Relaxed point defects in La3InO6 (Cmc21)

Each is one defect in a periodic cell, named by the atoms that it adds and removes. Nearby atoms may have rearranged, and its site needn't be the most stable one. Unless it was free, the lattice is the bulk crystal's, which may come from another functional.

One interstitial Li atom (In6La18LiO36, charge +1), loosely relaxed in r2SCAN:
61
Lattice="-4.733 5.9511 -5.8425 -4.733 -5.9511 -5.8425 -9.466 0 5.8425" pbc="T T T"
O -10.954 0.219 -10.113
La -9.463 -1.248 -8.818
O -14.205 -0.427 -7.447
O -6.221 -3.103 -7.223
O -11.068 -0.267 -7.224
O -8.015 -0.218 -7.165
O -7.919 2.735 -7.084
La -9.682 1.079 -5.949
La -16.035 -1.269 -5.612
La -12.388 -1.344 -5.582
La -6.562 -1.229 -5.573
In -9.427 -3.665 -5.451
In -4.682 2.209 -5.465
In -14.206 2.182 -5.445
Li -7.643 2.221 -4.951
O -9.305 3.284 -4.556
O -14.206 -2.651 -4.508
O -4.699 -2.577 -4.489
O -14.219 0.329 -4.491
O -4.678 0.395 -4.454
O -12.647 3.067 -4.358
O -6.218 3.152 -4.381
O -10.966 -2.829 -4.329
O -7.956 -2.717 -4.313
O -11.002 0.09 -4.263
O -7.893 0.398 -4.3
O -17.403 0.158 -4.244
La -9.452 -1.222 -2.91
La -11.328 -4.686 -2.679
La -7.643 -4.712 -2.687
La -16.053 1.228 -2.65
La -12.328 1.244 -2.658
La -2.782 1.328 -2.716
In -4.652 -2.312 -2.474
In -14.183 -2.201 -2.516
La -6.459 1.154 -2.545
In -9.403 3.66 -2.54
O -9.466 -3.372 -1.607
O -14.169 2.57 -1.624
O -4.678 2.565 -1.624
O -14.215 -0.363 -1.538
O -4.696 -0.448 -1.541
O -6.222 -3.213 -1.423
O -12.664 -3.119 -1.414
O -1.462 -0.116 -1.353
O -7.908 2.734 -1.398
O -10.939 2.774 -1.433
O -7.891 -0.262 -1.326
O -10.946 -0.192 -1.326
La -14.14 -4.691 -0.001
La -9.428 1.181 -0.009
La -2.888 -1.065 0.198
La -12.313 -1.285 0.278
La -6.557 -1.345 0.282
O -4.66 0.42 1.33
O -10.958 -2.835 1.54
O -12.663 3.152 1.49
O -10.924 0.141 1.582
O -7.911 0.098 1.583
La -9.43 -1.247 2.94
O -7.935 -0.155 4.514

One interstitial Li atom (In6La18LiO36, charge -1), loosely relaxed in r2SCAN:
61
Lattice="-4.733 5.9511 -5.8425 -4.733 -5.9511 -5.8425 -9.466 0 5.8425" pbc="T T T"
O -10.946 0.393 -10.032
La -9.434 -1.199 -8.783
O -6.251 -3.158 -7.385
O -14.146 -0.473 -7.21
O -7.959 -0.162 -7.219
O -10.969 -0.219 -7.134
O -7.74 2.705 -6.944
La -9.415 1.253 -5.884
La -6.595 -1.27 -5.656
La -12.25 -1.421 -5.583
La -16.024 -1.32 -5.592
In -9.359 -4.007 -5.515
In -4.831 2.278 -5.49
La -7.587 4.757 -5.509
In -14.252 2.127 -5.425
O -4.83 -2.676 -4.787
O -14.154 -2.652 -4.554
O -9.491 3.353 -4.553
O -4.834 0.456 -4.493
O -10.864 -2.969 -4.423
O -7.883 -2.941 -4.37
O -14.204 0.33 -4.382
O -12.68 3.056 -4.411
O -7.956 0.14 -4.281
O -17.365 0.162 -4.301
O -6.231 3.261 -4.261
O -10.956 0.071 -4.25
Li -6.077 -3.456 -3.757
La -9.432 -1.291 -2.987
La -11.336 -4.719 -2.745
La -12.319 1.217 -2.692
La -2.894 1.249 -2.702
La -6.56 1.278 -2.658
In -14.183 -2.203 -2.56
La -16.043 1.27 -2.645
In -9.477 3.753 -2.554
La -7.744 -4.855 -2.464
In -4.223 -1.909 -2.54
O -6.018 -3.09 -1.733
O -14.138 2.584 -1.664
O -9.473 -3.396 -1.576
O -4.684 2.722 -1.629
O -12.653 -3.153 -1.498
O -14.204 -0.396 -1.524
O -10.954 2.767 -1.458
O -7.964 2.773 -1.471
O -7.97 -0.217 -1.401
O -10.976 -0.226 -1.344
O -1.466 -0.177 -1.302
O -4.846 0.085 -1.013
La -14.113 -4.748 -0.119
La -9.47 1.164 -0.062
La -6.604 -1.359 0.12
La -12.388 -1.28 0.296
O -12.706 3.116 1.442
O -10.992 -2.84 1.5
O -7.93 0.087 1.518
O -10.943 0.177 1.56
O -4.632 0.288 1.747
La -9.478 -1.252 2.878
O -7.895 -0.238 4.441

One interstitial Li atom (In6La18LiO36, atomic moments summing to 0.7 μB), loosely relaxed in r2SCAN:
61
Lattice="-4.733 5.9511 -5.8425 -4.733 -5.9511 -5.8425 -9.466 0 5.8425" pbc="T T T"
O -10.953 0.381 -10.03
La -9.436 -1.205 -8.776
O -6.234 -3.144 -7.312
O -14.167 -0.475 -7.283
O -7.962 -0.129 -7.205
O -10.977 -0.204 -7.14
O -7.853 2.809 -7.088
La -9.445 1.25 -5.873
La -6.582 -1.241 -5.654
La -12.258 -1.418 -5.576
La -16.005 -1.301 -5.588
In -9.35 -3.939 -5.501
In -4.739 2.254 -5.465
La -7.574 4.734 -5.515
In -14.236 2.147 -5.428
O -4.794 -2.647 -4.63
O -14.147 -2.65 -4.532
O -4.776 0.424 -4.471
O -9.472 3.343 -4.547
O -10.868 -2.933 -4.409
O -7.87 -2.909 -4.374
O -14.221 0.336 -4.408
O -12.655 3.052 -4.412
O -10.946 0.086 -4.257
O -17.382 0.157 -4.286
O -7.95 0.16 -4.287
O -6.198 3.222 -4.302
Li -6.132 -3.504 -3.779
La -9.419 -1.288 -2.97
La -11.342 -4.699 -2.742
La -12.333 1.207 -2.691
La -16.049 1.292 -2.667
La -6.563 1.283 -2.675
La -2.864 1.271 -2.684
La -7.782 -4.875 -2.484
In -14.189 -2.199 -2.543
In -4.374 -1.955 -2.53
In -9.494 3.704 -2.544
O -6.081 -3.087 -1.758
O -9.479 -3.402 -1.582
O -14.163 2.57 -1.635
O -4.706 2.67 -1.608
O -12.667 -3.154 -1.468
O -14.197 -0.39 -1.518
O -7.963 2.769 -1.461
O -7.946 -0.206 -1.386
O -10.978 2.758 -1.437
O -10.962 -0.223 -1.345
O -1.458 -0.179 -1.309
O -4.745 -0.116 -1.21
La -14.106 -4.742 -0.098
La -9.467 1.171 -0.046
La -6.593 -1.342 0.163
La -12.358 -1.278 0.277
O -10.977 -2.828 1.503
O -7.929 0.089 1.532
O -12.665 3.129 1.483
O -10.94 0.162 1.576
O -4.667 0.318 1.604
La -9.455 -1.269 2.896
O -7.904 -0.215 4.463

One interstitial B atom (BIn6La18O36, charge +3), loosely relaxed in r2SCAN:
61
Lattice="-4.733 5.9511 -5.8425 -4.733 -5.9511 -5.8425 -9.466 0 5.8425" pbc="T T T"
La -9.361 -1.267 -8.708
La -12.561 1.071 -8.17
O -14.185 -0.479 -7.32
O -6.211 -3.106 -7.205
O -10.968 -0.265 -7.195
O -7.974 -0.074 -7.193
O -7.998 2.893 -7.239
La -9.516 1.227 -5.802
La -6.506 -1.001 -5.724
La -15.977 -1.308 -5.576
La -7.628 4.689 -5.605
In -9.356 -3.888 -5.475
La -12.245 -1.432 -5.546
In -14.317 2.215 -5.411
In -4.698 2.295 -5.43
O -14.116 -2.63 -4.514
O -4.763 0.393 -4.511
O -9.456 3.353 -4.536
B -6.439 -3.609 -4.376
O -7.662 -2.955 -4.399
O -10.744 -2.845 -4.354
O -5.258 -2.819 -4.361
O -14.306 0.392 -4.425
O -6.352 -4.971 -4.324
O -17.466 0.129 -4.285
O -7.943 0.15 -4.262
O -12.778 3.117 -4.326
O -6.17 3.337 -4.326
O -10.977 0.12 -4.236
La -9.453 -1.222 -2.878
La -11.319 -4.693 -2.744
La -16.095 1.339 -2.724
La -12.379 1.259 -2.684
La -2.813 1.286 -2.652
La -6.579 1.269 -2.65
In -14.201 -2.202 -2.533
In -9.474 3.654 -2.517
In -4.845 -2.193 -2.384
O -9.512 -3.375 -1.571
O -14.241 2.572 -1.604
O -4.66 2.6 -1.579
O -14.177 -0.375 -1.541
O -4.745 -0.333 -1.512
O -6.344 -3.2 -1.359
O -12.66 -3.142 -1.448
O -10.986 2.757 -1.408
O -7.937 2.763 -1.408
O -10.97 -0.21 -1.318
O -7.93 -0.179 -1.337
O -1.432 -0.167 -1.26
La -13.958 -4.772 -0.196
La -9.468 1.212 -0.004
La -12.329 -1.196 0.21
La -6.654 -1.325 0.293
O -11.136 -2.807 1.485
O -4.644 0.33 1.465
O -10.982 0.139 1.596
O -7.969 0.15 1.582
O -12.63 3.117 1.56
La -9.471 -1.27 2.918
O -7.855 -0.232 4.446

One interstitial B atom (BIn6La18O36, charge +1), loosely relaxed in r2SCAN:
61
Lattice="-4.733 5.9511 -5.8425 -4.733 -5.9511 -5.8425 -9.466 0 5.8425" pbc="T T T"
La -9.349 -1.267 -8.703
O -6.256 -3.119 -7.385
O -10.926 -0.223 -7.202
O -7.946 -0.092 -7.193
O -14.067 -0.458 -7.114
O -7.912 2.819 -6.984
La -9.471 1.281 -5.826
La -6.522 -1.055 -5.688
La -12.172 -1.473 -5.6
In -9.43 -4.133 -5.528
La -15.959 -1.296 -5.547
In -4.744 2.36 -5.471
La -7.638 4.691 -5.546
In -14.321 2.153 -5.402
O -5.372 -3.017 -4.674
B -6.518 -3.748 -4.543
O -7.755 -3.1 -4.494
O -14.068 -2.618 -4.536
O -4.842 0.506 -4.541
O -9.482 3.35 -4.492
O -6.449 -5.126 -4.403
O -10.73 -2.927 -4.396
O -12.765 3.081 -4.356
O -7.956 0.116 -4.253
O -17.459 0.165 -4.303
O -14.343 0.405 -4.298
O -6.166 3.361 -4.271
O -10.989 0.091 -4.234
La -9.475 -1.235 -2.905
La -11.314 -4.691 -2.754
La -12.369 1.256 -2.679
La -6.58 1.285 -2.656
La -2.874 1.271 -2.662
La -16.125 1.387 -2.677
In -14.182 -2.173 -2.551
In -4.58 -2.001 -2.52
In -9.476 3.799 -2.508
La -7.758 -4.788 -2.304
O -14.211 2.601 -1.652
O -4.699 2.695 -1.585
O -9.51 -3.353 -1.546
O -14.172 -0.39 -1.48
O -7.955 2.769 -1.464
O -12.678 -3.143 -1.436
O -6.204 -3.124 -1.397
O -7.965 -0.178 -1.365
O -10.964 2.796 -1.425
O -12.544 5.674 -1.423
O -10.99 -0.217 -1.318
O -1.44 -0.208 -1.314
O -4.762 0.025 -0.989
La -13.988 -4.827 -0.248
La -9.479 1.212 -0.039
La -6.643 -1.351 0.233
La -12.376 -1.208 0.272
O -11.089 -2.795 1.479
O -7.975 0.155 1.549
O -12.635 3.127 1.509
O -10.987 0.17 1.57
O -4.69 0.282 1.819
La -9.47 -1.263 2.859

One interstitial B atom (BIn6La18O36, charge +2, atomic moments summing to 0.7 μB), loosely relaxed in r2SCAN:
61
Lattice="-4.733 5.9511 -5.8425 -4.733 -5.9511 -5.8425 -9.466 0 5.8425" pbc="T T T"
La -9.356 -1.265 -8.706
O -6.223 -3.115 -7.296
O -14.115 -0.468 -7.21
O -10.942 -0.231 -7.2
O -7.962 -0.072 -7.192
O -7.984 2.892 -7.128
La -9.493 1.263 -5.82
La -6.522 -1.05 -5.709
La -12.201 -1.463 -5.581
La -15.96 -1.299 -5.558
La -7.63 4.697 -5.558
In -9.403 -4.067 -5.53
In -14.325 2.183 -5.402
In -4.711 2.319 -5.449
B -6.48 -3.701 -4.467
O -7.711 -3.051 -4.468
O -5.311 -2.95 -4.513
O -14.085 -2.622 -4.524
O -4.797 0.445 -4.509
O -9.468 3.347 -4.507
O -6.412 -5.077 -4.379
O -10.731 -2.9 -4.396
O -14.328 0.399 -4.353
O -17.464 0.145 -4.295
O -7.952 0.131 -4.266
O -12.769 3.093 -4.343
O -6.167 3.336 -4.301
O -10.983 0.105 -4.244
La -9.465 -1.235 -2.904
La -11.314 -4.687 -2.754
La -12.381 1.249 -2.682
La -6.587 1.278 -2.66
La -2.832 1.289 -2.655
La -16.122 1.375 -2.701
In -14.184 -2.179 -2.541
In -9.478 3.724 -2.506
In -4.712 -2.034 -2.446
La -7.793 -4.822 -2.316
O -9.512 -3.361 -1.554
O -14.232 2.585 -1.625
O -4.676 2.659 -1.582
O -14.176 -0.38 -1.497
O -12.665 -3.141 -1.442
O -6.25 -3.124 -1.411
O -7.955 -0.181 -1.356
O -10.981 2.773 -1.416
O -7.944 2.762 -1.439
O -10.984 -0.218 -1.319
O -1.436 -0.193 -1.291
O -4.753 -0.12 -1.176
La -13.976 -4.798 -0.225
La -9.476 1.211 -0.024
La -12.357 -1.202 0.248
La -6.648 -1.339 0.263
O -11.114 -2.797 1.487
O -12.628 3.124 1.535
O -10.981 0.157 1.584
O -7.972 0.15 1.563
O -4.672 0.307 1.671
La -9.468 -1.269 2.89
O -7.829 -0.254 4.432
